Relaxed point defects in LuTaO4 (P2/c)

Each is one defect in a periodic cell, named by the atoms that it adds and removes. Nearby atoms may have rearranged, and its site needn't be the most stable one. Unless it was free, the lattice is the bulk crystal's, which may come from another functional.

Mg in place of one Lu atom (Lu31MgO128Ta32, charge -1), relaxed in r2SCAN:
192
Lattice="-9.044 0 -10.3744 10.1082 -10.8529 -0.0358 -10.1082 -10.8529 0.0358" pbc="T T T"
O -10.396 -13.176 -10.358
O -5.331 -13.198 -10.373
O -10.392 -7.776 -10.362
O -5.337 -7.779 -10.368
O -7.732 -19.376 -10.279
O -15.445 -13.209 -10.339
O -15.455 -7.778 -10.325
O -12.9 -16.715 -9.854
O -7.851 -16.709 -9.871
O -17.95 -11.311 -9.851
O -12.898 -11.278 -9.876
O -7.841 -11.276 -9.887
O -2.794 -11.297 -9.901
O -12.897 -5.861 -9.872
O -7.844 -5.864 -9.886
Ta -6.68 -17.927 -9.051
Lu -9.177 -14.993 -9.073
Lu -4.129 -15.02 -9.088
Ta -11.711 -12.474 -9.062
Ta -6.644 -12.474 -9.084
Ta -1.593 -12.488 -9.099
Mg 0.931 -9.876 -9.108
Lu -14.245 -9.584 -9.059
Lu -9.178 -9.583 -9.073
Lu -4.108 -9.585 -9.087
Ta -11.705 -7.059 -9.067
Ta -6.649 -7.06 -9.079
Ta -1.566 -7.075 -9.131
Lu -9.177 -4.165 -9.073
Lu -4.118 -4.166 -9.093
Ta -6.653 -1.634 -9.082
O -10.503 -16.71 -8.275
O -5.455 -16.714 -8.291
O -10.514 -11.276 -8.259
O -5.456 -11.278 -8.271
O -0.403 -11.312 -8.295
O -10.51 -5.864 -8.261
O -5.458 -5.861 -8.275
O -15.56 -11.296 -8.246
O -0.515 -8.526 -7.906
O -5.587 -19.368 -7.776
O -10.656 -13.9 -7.752
O -5.599 -13.904 -7.772
O -0.549 -13.931 -7.797
O -13.024 -13.198 -7.773
O -7.958 -13.176 -7.789
O -2.909 -13.21 -7.806
O -10.654 -8.488 -7.758
O -5.597 -8.484 -7.762
O -13.017 -7.779 -7.778
O -7.963 -7.776 -7.784
O -2.899 -7.779 -7.822
O -5.595 -3.071 -7.765
O -7.957 -2.345 -7.777
O -7.845 -18.479 -7.606
O 1.974 -10.351 -7.374
O -8.132 -15.776 -7.273
O -3.05 -15.838 -7.302
O -13.156 -10.408 -7.272
O -8.109 -10.398 -7.279
O -3.03 -10.408 -7.304
O -8.105 -4.98 -7.282
O -3.055 -4.975 -7.294
Ta -1.808 -9.19 -6.564
Ta -6.942 -20.058 -6.494
Lu -9.442 -17.504 -6.477
Lu -4.407 -17.54 -6.496
Ta -11.975 -14.621 -6.464
Ta -6.911 -14.614 -6.475
Ta -1.862 -14.634 -6.5
Lu -9.445 -12.098 -6.467
Lu -4.377 -12.099 -6.488
Lu 0.673 -12.084 -6.521
Ta -11.969 -9.204 -6.466
Ta -6.913 -9.202 -6.473
Lu -9.441 -6.677 -6.464
Lu -4.374 -6.694 -6.494
Ta -6.909 -3.783 -6.476
Lu -14.507 -12.092 -6.45
O -5.73 -15.828 -5.679
O -0.664 -15.829 -5.694
O -10.779 -10.403 -5.654
O -5.723 -10.405 -5.675
O -0.653 -10.395 -5.707
O 4.377 -10.403 -5.715
O -5.721 -4.988 -5.674
O -0.674 -4.964 -5.692
O -3.176 -19.343 -5.215
O -5.854 -18.628 -5.153
O -8.231 -13.903 -5.18
O -3.176 -13.915 -5.206
O 1.885 -13.924 -5.216
O -5.865 -13.196 -5.164
O -0.811 -13.196 -5.198
O -8.228 -8.49 -5.175
O -3.15 -8.493 -5.235
O 1.9 -8.519 -5.171
O -10.925 -7.771 -5.165
O -0.799 -7.776 -5.224
O -3.179 -3.059 -5.205
O -5.862 -2.356 -5.165
O -10.925 -13.193 -5.149
O -5.86 -7.786 -5.15
O -8.37 -16.716 -4.678
O -3.324 -16.714 -4.706
O -13.425 -11.283 -4.664
O -8.373 -11.283 -4.677
O -3.324 -11.285 -4.694
O 1.739 -11.29 -4.73
O -8.375 -5.875 -4.664
O -3.317 -5.864 -4.7
Ta -2.134 -17.92 -3.896
Lu -4.654 -15.022 -3.885
Lu 0.399 -15.013 -3.904
Ta -7.184 -12.484 -3.868
Ta -2.127 -12.484 -3.903
Ta 2.929 -12.485 -3.917
Lu -9.712 -9.59 -3.861
Lu -4.655 -9.573 -3.887
Lu 0.403 -9.591 -3.91
Lu 5.452 -9.581 -3.921
Ta -7.183 -7.079 -3.854
Ta -2.127 -7.079 -3.919
Ta 2.932 -7.066 -3.911
Lu -4.654 -4.165 -3.885
Lu 0.398 -4.159 -3.903
Ta -2.131 -1.631 -3.89
O -5.986 -16.714 -3.065
O -0.94 -16.717 -3.092
O -5.987 -11.284 -3.078
O -0.938 -11.283 -3.095
O 4.115 -11.283 -3.108
O -5.993 -5.863 -3.072
O -0.936 -5.875 -3.108
O -11.049 -11.29 -3.041
O -1.103 -19.373 -2.638
O -3.457 -18.627 -2.619
O -6.134 -13.914 -2.565
O -1.08 -13.903 -2.592
O 3.977 -13.912 -2.602
O -8.5 -13.196 -2.573
O -3.445 -13.197 -2.607
O 1.615 -13.193 -2.623
O -1.082 -8.49 -2.597
O 3.974 -8.49 -2.592
O -3.45 -7.786 -2.623
O 1.615 -7.771 -2.606
O -1.087 -3.071 -2.591
O -3.448 -2.357 -2.606
O -6.16 -8.493 -2.537
O -8.511 -7.775 -2.549
O -3.58 -15.828 -2.092
O 1.473 -15.817 -2.115
O -8.656 -10.395 -2.064
O -3.587 -10.405 -2.097
O 1.469 -10.404 -2.117
O 6.528 -10.403 -2.129
O -3.588 -4.989 -2.098
O 1.462 -4.976 -2.113
Ta -2.368 -20.058 -1.279
Lu -4.903 -17.54 -1.276
Lu 0.133 -17.505 -1.293
Ta -7.448 -14.633 -1.272
Ta -2.398 -14.614 -1.295
Ta 2.665 -14.621 -1.307
Lu -4.934 -12.098 -1.284
Lu 0.135 -12.098 -1.305
Lu 5.197 -12.093 -1.322
Ta -2.397 -9.202 -1.3
Ta 2.659 -9.204 -1.306
Lu -4.936 -6.694 -1.28
Lu 0.131 -6.677 -1.308
Ta -2.401 -3.783 -1.295
Lu -9.983 -12.083 -1.25
Ta -7.502 -9.189 -1.209
O -1.177 -15.776 -0.498
O 3.854 -15.828 -0.514
O -6.28 -10.406 -0.468
O -1.202 -10.398 -0.493
O 3.846 -10.408 -0.499
O 8.932 -10.35 -0.47
O -1.204 -4.98 -0.49
O 3.848 -4.985 -0.505
O -1.467 -18.478 -0.167
O -3.711 -13.904 0
O 1.346 -13.9 -0.019
O 6.393 -13.924 -0.042
O -3.713 -8.484 -0.011
O 1.343 -8.488 -0.014
O 6.385 -8.515 -0.032
O 1.347 -3.077 -0.01
O -1.354 -2.346 0.005

Mo in place of one Ta atom (Lu16MoO64Ta15, charge -1, atomic moments summing to 1.9 μB), relaxed in r2SCAN:
96
Lattice="0 10.8529 0 -10.1082 5.4265 0.0358 -1.0641 5.4265 10.4102" pbc="T T T"
O -6.384 8.443 0.048
O -6.404 13.908 0.053
O -8.899 5.009 0.526
O -3.867 4.988 0.512
O -3.847 10.406 0.51
O -8.893 10.5 0.483
Ta -2.674 3.785 1.307
Lu -10.21 6.711 1.343
Lu -5.217 6.711 1.311
Mo -7.713 9.212 1.327
Ta -2.646 9.212 1.311
Lu -10.209 12.086 1.323
Lu -5.218 12.085 1.331
Ta -7.714 14.65 1.327
O -6.529 5.009 2.129
O -1.472 4.979 2.108
O -1.452 10.414 2.106
O -6.531 10.498 2.169
O -1.617 2.35 2.609
O -1.602 7.781 2.61
O -9.043 8.443 2.608
O -3.954 8.512 2.617
O -9.022 13.908 2.603
O -3.966 13.936 2.625
O -6.617 7.812 2.698
O -6.648 13.258 2.661
O -4.124 5.879 3.105
O -9.187 11.289 3.146
O -4.111 11.296 3.111
O -9.152 16.702 3.129
Ta -7.971 7.08 3.922
Ta -2.922 7.07 3.907
Lu -10.497 9.583 3.923
Lu -5.492 9.598 3.88
Ta -7.964 12.478 3.917
Ta -2.924 12.495 3.91
Lu -10.5 15.013 3.928
Lu -5.461 15.031 3.917
O -6.786 5.864 4.737
O -1.732 5.862 4.708
O -1.728 11.29 4.707
O -6.798 11.289 4.765
O -9.294 7.778 5.22
O -4.221 7.752 5.226
O -1.87 8.497 5.214
O -9.281 13.198 5.207
O -4.234 13.191 5.218
O -6.924 13.913 5.241
O -1.876 13.921 5.214
O -6.929 8.485 5.264
O -9.444 10.398 5.731
O -4.39 10.393 5.71
O -9.436 15.827 5.719
O -4.388 15.823 5.715
Lu -5.721 6.68 6.528
Ta -8.251 9.202 6.541
Ta -3.192 9.2 6.515
Lu -10.77 12.106 6.536
Lu -5.716 12.099 6.53
Lu -0.667 12.098 6.498
Ta -8.242 14.629 6.524
Ta -3.192 14.625 6.514
O -1.996 4.97 7.313
O -7.057 10.4 7.345
O -1.994 10.392 7.319
O -7.049 15.824 7.333
O -2.165 7.75 7.801
O -4.514 8.498 7.817
O -7.2 13.203 7.843
O -2.153 13.19 7.809
O -9.563 13.913 7.803
O -4.508 13.922 7.815
O -9.568 19.34 7.825
O -7.212 7.771 7.857
O -9.706 11.29 8.328
O -4.656 11.29 8.322
O -9.694 16.715 8.298
O -4.652 16.715 8.321
Ta -3.462 7.069 9.122
Lu -5.993 9.586 9.137
Ta -8.521 12.507 9.143
Ta -3.46 12.494 9.118
Lu -5.995 15.01 9.141
Ta -8.529 17.904 9.148
Lu -11.032 20.458 9.149
Lu -11 15.026 9.185
O -2.26 5.879 9.924
O -7.34 11.275 9.936
O -2.273 11.296 9.918
O -7.304 16.716 9.919
O -4.783 7.782 10.418
O -2.429 8.511 10.412
O -9.875 13.239 10.367
O -4.768 13.205 10.418
O -2.416 13.934 10.406
O -9.845 18.686 10.403

Mo in place of one Ta atom (Lu16MoO64Ta15, charge -3), loosely relaxed in r2SCAN:
96
Lattice="0 10.8529 0 -10.1082 5.4265 0.0358 -1.0641 5.4265 10.4102" pbc="T T T"
O -8.751 13.215 0.03
O -6.4 13.903 0.039
O -3.748 2.282 0.096
O -3.549 7.656 0.124
O -6.03 8.49 0.103
O -3.919 4.965 0.542
O -8.898 10.38 0.497
O -3.813 10.355 0.483
O -8.885 15.84 0.587
Mo -7.736 8.959 1.055
Ta -2.714 3.778 1.311
Lu -5.227 6.703 1.3
Ta -2.616 9.178 1.296
Lu -10.168 12.036 1.329
Lu -5.275 11.961 1.318
Ta -7.681 14.624 1.345
Lu -10.18 6.65 1.432
O -1.447 4.936 2.091
O -6.523 10.358 2.07
O -1.416 10.359 2.13
O -6.51 4.97 2.164
O -1.653 2.308 2.536
O -1.565 7.719 2.57
O -9.027 8.368 2.609
O -6.642 13.205 2.644
O -9.002 13.888 2.624
O -6.587 7.781 2.707
O -3.886 8.548 2.674
O -3.959 13.971 2.709
O -4.102 5.892 3.134
O -4.127 11.303 3.106
O -9.174 11.277 3.157
O -9.111 16.645 3.193
Lu -5.535 9.595 3.802
Ta -7.959 7.101 3.917
Ta -2.88 7.074 3.917
Lu -10.46 9.579 3.901
Ta -7.959 12.47 3.923
Ta -2.944 12.502 3.898
Lu -5.445 15.058 3.95
Lu -10.475 14.995 3.953
O -6.757 5.886 4.738
O -1.683 5.883 4.724
O -1.702 11.324 4.673
O -6.783 11.293 4.761
O -9.284 7.78 5.243
O -1.889 8.546 5.17
O -9.264 13.195 5.226
O -6.905 13.907 5.24
O -1.872 13.958 5.156
O -4.194 7.718 5.261
O -6.929 8.5 5.258
O -4.209 13.163 5.268
O -9.428 10.401 5.72
O -4.413 10.387 5.702
O -4.38 15.807 5.747
O -9.45 15.798 5.761
Lu -5.717 6.713 6.526
Ta -8.242 9.223 6.549
Ta -3.223 9.194 6.504
Ta -3.146 14.622 6.513
Lu -10.766 17.497 6.519
Lu -10.691 12.107 6.645
Lu -5.733 12.116 6.565
Ta -8.219 14.6 6.557
O -1.966 4.974 7.321
O -7.033 10.421 7.321
O -2.008 10.392 7.284
O -7.063 15.885 7.292
O -2.134 13.175 7.738
O -2.205 7.732 7.759
O -7.208 7.804 7.846
O -4.546 8.542 7.839
O -9.575 13.93 7.818
O -9.558 19.364 7.843
O -7.188 13.307 7.876
O -4.455 13.953 7.853
O -4.65 11.328 8.345
O -9.71 16.741 8.312
O -4.669 16.763 8.308
O -9.671 11.346 8.394
Ta -3.482 7.111 9.147
Lu -6.036 9.657 9.15
Ta -3.404 12.513 9.117
Lu -5.973 15.05 9.058
Ta -8.528 17.929 9.13
Lu -11.017 15.015 9.165
Lu -10.956 20.58 9.15
Ta -8.538 12.733 9.42
O -2.204 11.341 9.903
O -7.316 16.708 9.861
O -2.289 5.937 9.962
O -7.357 11.291 9.973
O -2.626 8.691 10.246
O -10.297 13.204 10.284
O -2.373 14.002 10.336

Mo in place of one Ta atom (Lu16MoO64Ta15, charge -2, atomic moments summing to 2.8 μB), loosely relaxed in r2SCAN:
96
Lattice="0 10.8529 0 -10.1082 5.4265 0.0358 -1.0641 5.4265 10.4102" pbc="T T T"
O -3.683 7.767 0.023
O -6.407 13.903 0.056
O -8.9 5.015 0.539
O -3.875 4.987 0.516
O -3.834 10.405 0.499
O -8.936 10.514 0.463
Ta -2.68 3.785 1.309
Lu -5.232 6.728 1.294
Mo -7.715 9.166 1.33
Ta -2.641 9.211 1.309
Lu -10.194 12.063 1.315
Lu -5.232 12.063 1.337
Ta -7.713 14.65 1.327
Lu -10.195 6.726 1.36
O -6.529 5.015 2.116
O -1.484 4.978 2.118
O -1.444 10.411 2.102
O -6.486 10.511 2.185
O -1.638 2.34 2.594
O -1.601 7.779 2.606
O -3.949 8.523 2.62
O -9.021 13.902 2.598
O -3.969 13.949 2.639
O -6.62 7.797 2.702
O -9.101 8.432 2.707
O -6.641 13.272 2.661
O -4.13 5.894 3.099
O -4.098 11.296 3.114
O -9.157 16.684 3.142
O -9.194 11.293 3.156
Ta -8.001 7.103 3.922
Ta -2.923 7.075 3.906
Lu -10.499 9.59 3.934
Lu -5.512 9.604 3.861
Ta -7.953 12.47 3.907
Ta -2.926 12.498 3.911
Lu -10.497 15.004 3.922
Lu -5.474 15.054 3.91
O -6.79 5.871 4.731
O -1.739 5.875 4.722
O -1.722 11.295 4.703
O -6.802 11.29 4.784
O -4.215 7.741 5.237
O -1.873 8.51 5.204
O -9.278 13.193 5.2
O -4.23 13.186 5.23
O -6.925 13.921 5.217
O -1.878 13.927 5.212
O -9.291 7.76 5.284
O -6.934 8.487 5.269
O -9.443 10.396 5.74
O -4.387 10.388 5.705
O -9.449 15.812 5.72
O -4.39 15.82 5.713
Lu -5.734 6.681 6.518
Ta -3.192 9.198 6.514
Lu -10.756 12.106 6.549
Lu -5.709 12.088 6.527
Lu -0.673 12.088 6.502
Ta -8.238 14.621 6.512
Ta -3.192 14.627 6.515
Ta -8.255 9.196 6.554
O -1.992 4.966 7.316
O -7.044 10.386 7.346
O -1.996 10.386 7.324
O -7.046 15.822 7.32
O -2.172 7.737 7.787
O -4.511 8.51 7.825
O -7.201 13.188 7.781
O -2.155 13.185 7.798
O -9.56 13.91 7.798
O -4.505 13.927 7.817
O -9.569 19.347 7.847
O -7.217 7.764 7.863
O -9.701 11.295 8.335
O -4.661 11.295 8.327
O -9.69 16.715 8.28
O -4.645 16.728 8.309
Ta -3.461 7.075 9.123
Lu -5.995 9.579 9.143
Ta -8.491 12.529 9.146
Ta -3.458 12.498 9.118
Lu -5.996 15.015 9.13
Lu -10.981 15.031 9.205
Ta -8.54 17.896 9.157
Lu -11.019 20.48 9.157
O -2.254 5.893 9.931
O -7.335 11.257 9.924
O -2.287 11.294 9.915
O -7.296 16.72 9.906
O -4.784 7.782 10.421
O -2.434 8.521 10.409
O -9.871 13.223 10.366
O -7.393 13.857 10.358
O -2.414 13.947 10.391
O -9.852 18.7 10.401

Mo in place of one Ta atom (Lu32MoO128Ta31, charge +1), relaxed in r2SCAN:
192
Lattice="-9.044 0 -10.3744 10.1082 -10.8529 -0.0358 -10.1082 -10.8529 0.0358" pbc="T T T"
O -7.681 -19.364 -10.368
O -10.373 -18.645 -10.353
O -7.689 -13.957 -10.369
O -5.335 -13.207 -10.381
O -10.402 -7.785 -10.352
O -5.333 -7.788 -10.374
O -10.39 -2.364 -10.352
O -15.441 -13.21 -10.338
O -10.379 -13.218 -10.343
O -15.484 -7.742 -10.289
O -12.88 -16.72 -9.873
O -17.947 -11.297 -9.855
O -12.896 -11.293 -9.868
O -7.844 -11.307 -9.89
O -2.784 -11.292 -9.905
O -12.912 -5.862 -9.855
O -7.843 -5.87 -9.885
O -7.771 -16.796 -9.848
Mo -6.648 -17.938 -9.081
Lu -4.095 -14.981 -9.115
Ta -11.704 -12.493 -9.063
Ta -6.65 -12.498 -9.081
Ta -1.595 -12.492 -9.1
Lu -9.178 -9.597 -9.074
Lu -4.122 -9.596 -9.089
Lu 0.917 -9.612 -9.122
Ta -11.713 -7.068 -9.062
Ta -6.65 -7.07 -9.082
Ta -1.587 -7.069 -9.101
Lu -9.18 -4.171 -9.07
Lu -4.119 -4.172 -9.093
Ta -6.65 -1.646 -9.081
Lu -9.204 -14.984 -9.049
Lu -14.216 -9.613 -9.041
O -5.53 -16.792 -8.314
O -10.495 -16.716 -8.272
O -10.516 -11.292 -8.257
O -5.456 -11.307 -8.272
O -0.404 -11.292 -8.295
O -10.527 -5.867 -8.254
O -5.457 -5.87 -8.279
O -15.569 -11.296 -8.236
O -5.616 -19.36 -7.795
O -7.924 -18.599 -7.837
O -5.61 -13.955 -7.794
O -0.558 -13.924 -7.786
O -13.017 -13.218 -7.775
O -7.964 -13.208 -7.782
O -2.92 -13.217 -7.821
O -10.665 -8.493 -7.754
O -5.599 -8.496 -7.765
O -0.524 -8.484 -7.782
O -13.035 -7.791 -7.774
O -7.966 -7.788 -7.79
O -2.898 -7.785 -7.811
O -5.603 -3.073 -7.771
O -7.967 -2.358 -7.789
O -10.653 -13.916 -7.747
O -8.105 -15.833 -7.301
O -3.089 -15.841 -7.308
O -13.157 -10.422 -7.261
O -8.107 -10.413 -7.283
O -3.045 -10.412 -7.3
O 1.997 -10.393 -7.329
O -8.112 -4.989 -7.278
O -3.047 -4.992 -7.303
Ta -6.9 -20.083 -6.478
Lu -4.369 -17.555 -6.454
Lu -9.451 -17.523 -6.467
Ta -11.975 -14.64 -6.458
Ta -6.921 -14.634 -6.48
Ta -1.873 -14.65 -6.501
Lu -14.494 -12.125 -6.451
Lu -9.444 -12.11 -6.465
Lu -4.382 -12.11 -6.482
Lu 0.662 -12.115 -6.503
Ta -11.968 -9.216 -6.462
Ta -6.916 -9.215 -6.476
Ta -1.855 -9.208 -6.497
Lu -9.443 -6.685 -6.467
Lu -4.388 -6.689 -6.486
Ta -6.918 -3.788 -6.477
O -5.716 -15.852 -5.713
O -0.684 -15.845 -5.688
O -10.78 -10.415 -5.656
O -5.725 -10.416 -5.67
O -0.668 -10.413 -5.695
O 4.387 -10.421 -5.709
O -5.729 -4.991 -5.673
O -0.666 -4.99 -5.7
O 1.878 -8.481 -5.259
O -3.184 -19.339 -5.214
O -5.863 -18.646 -5.178
O -8.233 -13.921 -5.187
O -3.181 -13.923 -5.211
O 1.874 -13.923 -5.219
O -5.867 -13.22 -5.172
O -0.819 -13.22 -5.189
O -8.23 -8.493 -5.182
O -3.172 -8.497 -5.206
O -5.866 -7.788 -5.153
O -0.808 -7.78 -5.185
O -3.18 -3.068 -5.209
O -5.869 -2.36 -5.167
O -10.925 -13.214 -5.147
O -10.924 -7.793 -5.147
O -8.365 -16.714 -4.691
O -3.319 -16.724 -4.7
O -13.426 -11.29 -4.665
O -8.373 -11.293 -4.677
O -3.32 -11.294 -4.692
O 1.744 -11.289 -4.724
O -8.379 -5.87 -4.664
O -3.318 -5.864 -4.698
Ta -2.128 -17.929 -3.894
Lu -4.655 -15.023 -3.891
Lu 0.4 -15.024 -3.898
Ta -7.182 -12.497 -3.877
Ta -2.128 -12.497 -3.894
Ta 2.926 -12.496 -3.912
Lu -9.711 -9.598 -3.873
Lu -4.658 -9.591 -3.878
Lu 0.402 -9.591 -3.909
Lu 5.455 -9.598 -3.916
Ta -7.181 -7.07 -3.866
Ta -2.128 -7.066 -3.895
Ta 2.926 -7.069 -3.921
Lu -4.655 -4.168 -3.886
Lu 0.4 -4.169 -3.902
Ta -2.128 -1.638 -3.894
O -5.985 -16.723 -3.088
O -0.937 -16.725 -3.089
O -11.045 -11.29 -3.052
O -6 -11.289 -3.064
O -0.936 -11.294 -3.095
O 4.117 -11.292 -3.112
O -5.998 -5.86 -3.062
O -0.938 -5.863 -3.091
O -1.072 -19.339 -2.576
O -3.44 -18.646 -2.606
O -6.13 -13.923 -2.569
O -1.074 -13.923 -2.578
O 3.978 -13.92 -2.602
O -8.495 -13.214 -2.586
O -3.437 -13.22 -2.599
O 1.612 -13.22 -2.617
O -1.084 -8.497 -2.583
O 3.974 -8.493 -2.606
O -8.501 -7.794 -2.575
O -3.447 -7.78 -2.604
O 1.61 -7.789 -2.636
O -1.075 -3.068 -2.58
O -3.439 -2.361 -2.606
O -6.133 -8.481 -2.529
O 1.46 -15.853 -2.075
O -3.571 -15.845 -2.101
O -8.641 -10.422 -2.082
O -3.587 -10.413 -2.094
O 1.47 -10.416 -2.118
O 6.524 -10.416 -2.133
O -3.589 -4.99 -2.089
O 1.474 -4.992 -2.116
Ta -2.396 -20.07 -1.291
Lu 0.113 -17.556 -1.334
Lu -4.919 -17.538 -1.286
Ta -7.445 -14.642 -1.276
Ta -2.382 -14.65 -1.288
Ta 2.666 -14.635 -1.309
Lu -9.977 -12.126 -1.266
Lu -4.918 -12.115 -1.286
Lu 0.127 -12.11 -1.307
Lu 5.189 -12.11 -1.323
Ta -7.465 -9.231 -1.276
Ta -2.401 -9.208 -1.291
Ta 2.66 -9.215 -1.313
Lu -4.912 -6.67 -1.286
Lu 0.131 -6.689 -1.303
Ta -2.388 -3.787 -1.295
O -1.166 -15.841 -0.482
O 3.851 -15.832 -0.488
O -6.252 -10.391 -0.459
O -1.21 -10.412 -0.488
O 3.851 -10.413 -0.506
O 8.903 -10.423 -0.528
O -1.208 -4.992 -0.486
O 3.858 -4.989 -0.511
O -3.697 -13.925 -0.003
O 6.398 -13.915 -0.043
O -3.732 -8.484 -0.006
O 1.343 -8.496 -0.024
O 6.41 -8.494 -0.035
O 1.348 -3.074 -0.018

Mo in place of one Ta atom (Lu32MoO128Ta31, atomic moments summing to 0.9 μB), loosely relaxed in r2SCAN:
192
Lattice="-9.044 0 -10.3744 10.1082 -10.8529 -0.0358 -10.1082 -10.8529 0.0358" pbc="T T T"
O -10.393 -18.64 -10.355
O -10.387 -13.214 -10.353
O -5.336 -13.212 -10.379
O -10.388 -7.787 -10.354
O -5.336 -7.788 -10.372
O -10.389 -2.362 -10.354
O -15.443 -13.215 -10.337
O -15.44 -7.788 -10.291
O -12.895 -16.72 -9.869
O -17.948 -11.298 -9.852
O -12.895 -11.294 -9.868
O -7.842 -11.304 -9.89
O -2.788 -11.295 -9.904
O -12.893 -5.865 -9.868
O -7.841 -5.87 -9.886
O -7.873 -16.762 -9.842
Mo -6.648 -17.909 -9.082
Lu -9.184 -15.02 -9.062
Lu -4.117 -15.019 -9.101
Ta -11.707 -12.494 -9.064
Ta -6.649 -12.501 -9.081
Ta -1.593 -12.493 -9.099
Lu -14.242 -9.589 -9.052
Lu -9.178 -9.597 -9.073
Lu -4.122 -9.596 -9.091
Lu 0.942 -9.59 -9.11
Ta -11.703 -7.07 -9.062
Ta -6.65 -7.07 -9.082
Ta -1.597 -7.07 -9.101
Lu -9.176 -4.169 -9.072
Lu -4.124 -4.169 -9.091
Ta -6.65 -1.643 -9.082
O -5.43 -16.756 -8.318
O -10.515 -16.719 -8.26
O -10.512 -11.295 -8.26
O -5.457 -11.303 -8.274
O -0.405 -11.293 -8.296
O -10.512 -5.867 -8.259
O -5.46 -5.869 -8.277
O -15.568 -11.297 -8.241
O -5.588 -19.346 -7.751
O -7.963 -18.641 -7.831
O -5.605 -13.936 -7.779
O -0.549 -13.923 -7.787
O -13.019 -13.215 -7.774
O -7.963 -13.211 -7.785
O -2.912 -13.214 -7.811
O -10.652 -8.497 -7.752
O -5.601 -8.499 -7.769
O -0.545 -8.493 -7.787
O -13.013 -7.785 -7.771
O -7.964 -7.788 -7.791
O -2.911 -7.787 -7.809
O -5.602 -3.072 -7.769
O -7.965 -2.362 -7.79
O -10.656 -13.92 -7.749
O -8.107 -15.84 -7.278
O -3.058 -15.841 -7.304
O -13.16 -10.415 -7.266
O -8.105 -10.417 -7.284
O -3.051 -10.414 -7.302
O 2.003 -10.413 -7.32
O -8.107 -4.99 -7.282
O -3.053 -4.99 -7.302
Ta -6.904 -20.067 -6.488
Lu -4.391 -17.556 -6.491
Lu -9.439 -17.538 -6.476
Ta -11.971 -14.641 -6.461
Ta -6.92 -14.638 -6.477
Ta -1.864 -14.644 -6.498
Lu -14.497 -12.112 -6.455
Lu -9.446 -12.112 -6.468
Lu -4.381 -12.111 -6.483
Lu 0.666 -12.111 -6.508
Ta -11.97 -9.215 -6.464
Ta -6.916 -9.215 -6.478
Ta -1.861 -9.212 -6.498
Lu -9.443 -6.688 -6.469
Lu -4.389 -6.688 -6.488
Ta -6.917 -3.787 -6.478
O -5.72 -15.846 -5.694
O -0.672 -15.844 -5.692
O -10.779 -10.417 -5.657
O -5.724 -10.416 -5.674
O -0.671 -10.414 -5.693
O 4.383 -10.418 -5.709
O -5.726 -4.99 -5.674
O -0.669 -4.99 -5.695
O -3.175 -19.353 -5.206
O -5.867 -18.642 -5.163
O -8.233 -13.92 -5.185
O -3.178 -13.923 -5.208
O 1.876 -13.925 -5.222
O -5.866 -13.216 -5.17
O -0.815 -13.214 -5.186
O -8.23 -8.496 -5.188
O -3.176 -8.497 -5.206
O 1.875 -8.485 -5.242
O -5.865 -7.789 -5.163
O -0.813 -7.784 -5.187
O -3.177 -3.071 -5.207
O -5.868 -2.36 -5.168
O -10.922 -13.215 -5.148
O -10.921 -7.789 -5.149
O -8.373 -16.72 -4.682
O -3.32 -16.724 -4.701
O -13.428 -11.296 -4.663
O -8.371 -11.294 -4.681
O -3.319 -11.292 -4.695
O 1.733 -11.295 -4.716
O -8.373 -5.868 -4.674
O -3.319 -5.868 -4.699
Ta -2.129 -17.924 -3.895
Lu -4.653 -15.027 -3.889
Lu 0.396 -15.026 -3.901
Ta -7.182 -12.495 -3.874
Ta -2.128 -12.495 -3.895
Ta 2.926 -12.494 -3.915
Lu -9.71 -9.597 -3.868
Lu -4.658 -9.593 -3.879
Lu 0.402 -9.593 -3.909
Lu 5.452 -9.597 -3.922
Ta -7.18 -7.072 -3.874
Ta -2.128 -7.07 -3.895
Ta 2.924 -7.072 -3.914
Lu -4.653 -4.169 -3.886
Lu 0.398 -4.17 -3.903
Ta -2.128 -1.643 -3.895
O -5.992 -16.721 -3.077
O -0.937 -16.725 -3.088
O -11.045 -11.295 -3.055
O -5.991 -11.294 -3.073
O -0.938 -11.292 -3.093
O 4.115 -11.294 -3.108
O -5.992 -5.866 -3.07
O -0.938 -5.868 -3.09
O -1.08 -19.351 -2.582
O -3.443 -18.642 -2.604
O -6.132 -13.925 -2.568
O -1.079 -13.923 -2.582
O 3.977 -13.92 -2.604
O -8.496 -13.214 -2.586
O -3.441 -13.214 -2.604
O 1.611 -13.216 -2.619
O -1.08 -8.497 -2.584
O 3.974 -8.496 -2.6
O -8.498 -7.789 -2.588
O -3.443 -7.784 -2.602
O 1.609 -7.79 -2.625
O -1.079 -3.071 -2.582
O -3.442 -2.362 -2.605
O -6.131 -8.484 -2.545
O -3.583 -15.843 -2.098
O 1.463 -15.846 -2.094
O -8.639 -10.418 -2.082
O -3.585 -10.415 -2.096
O 1.469 -10.416 -2.115
O 6.523 -10.417 -2.133
O -3.586 -4.989 -2.094
O 1.47 -4.991 -2.115
Ta -2.394 -20.069 -1.29
Lu 0.133 -17.555 -1.298
Lu -4.92 -17.541 -1.285
Ta -7.447 -14.641 -1.275
Ta -2.393 -14.643 -1.292
Ta 2.664 -14.639 -1.312
Lu -9.974 -12.114 -1.264
Lu -4.922 -12.111 -1.281
Lu 0.125 -12.111 -1.307
Lu 5.19 -12.112 -1.322
Ta -7.461 -9.216 -1.265
Ta -2.395 -9.213 -1.291
Ta 2.66 -9.215 -1.311
Lu -4.923 -6.686 -1.276
Lu 0.132 -6.689 -1.301
Ta -2.393 -3.788 -1.293
O -1.198 -15.841 -0.486
O 3.85 -15.842 -0.51
O -6.258 -10.413 -0.468
O -1.204 -10.415 -0.488
O 3.85 -10.417 -0.504
O 8.905 -10.416 -0.524
O -1.203 -4.99 -0.487
O 3.852 -4.99 -0.507
O 1.337 -19.351 -0.035
O -3.707 -13.923 -0.002
O 1.35 -13.939 -0.009
O 6.399 -13.92 -0.04
O -3.71 -8.494 -0.001
O 1.345 -8.499 -0.02
O 6.397 -8.497 -0.038
O 1.346 -3.072 -0.02
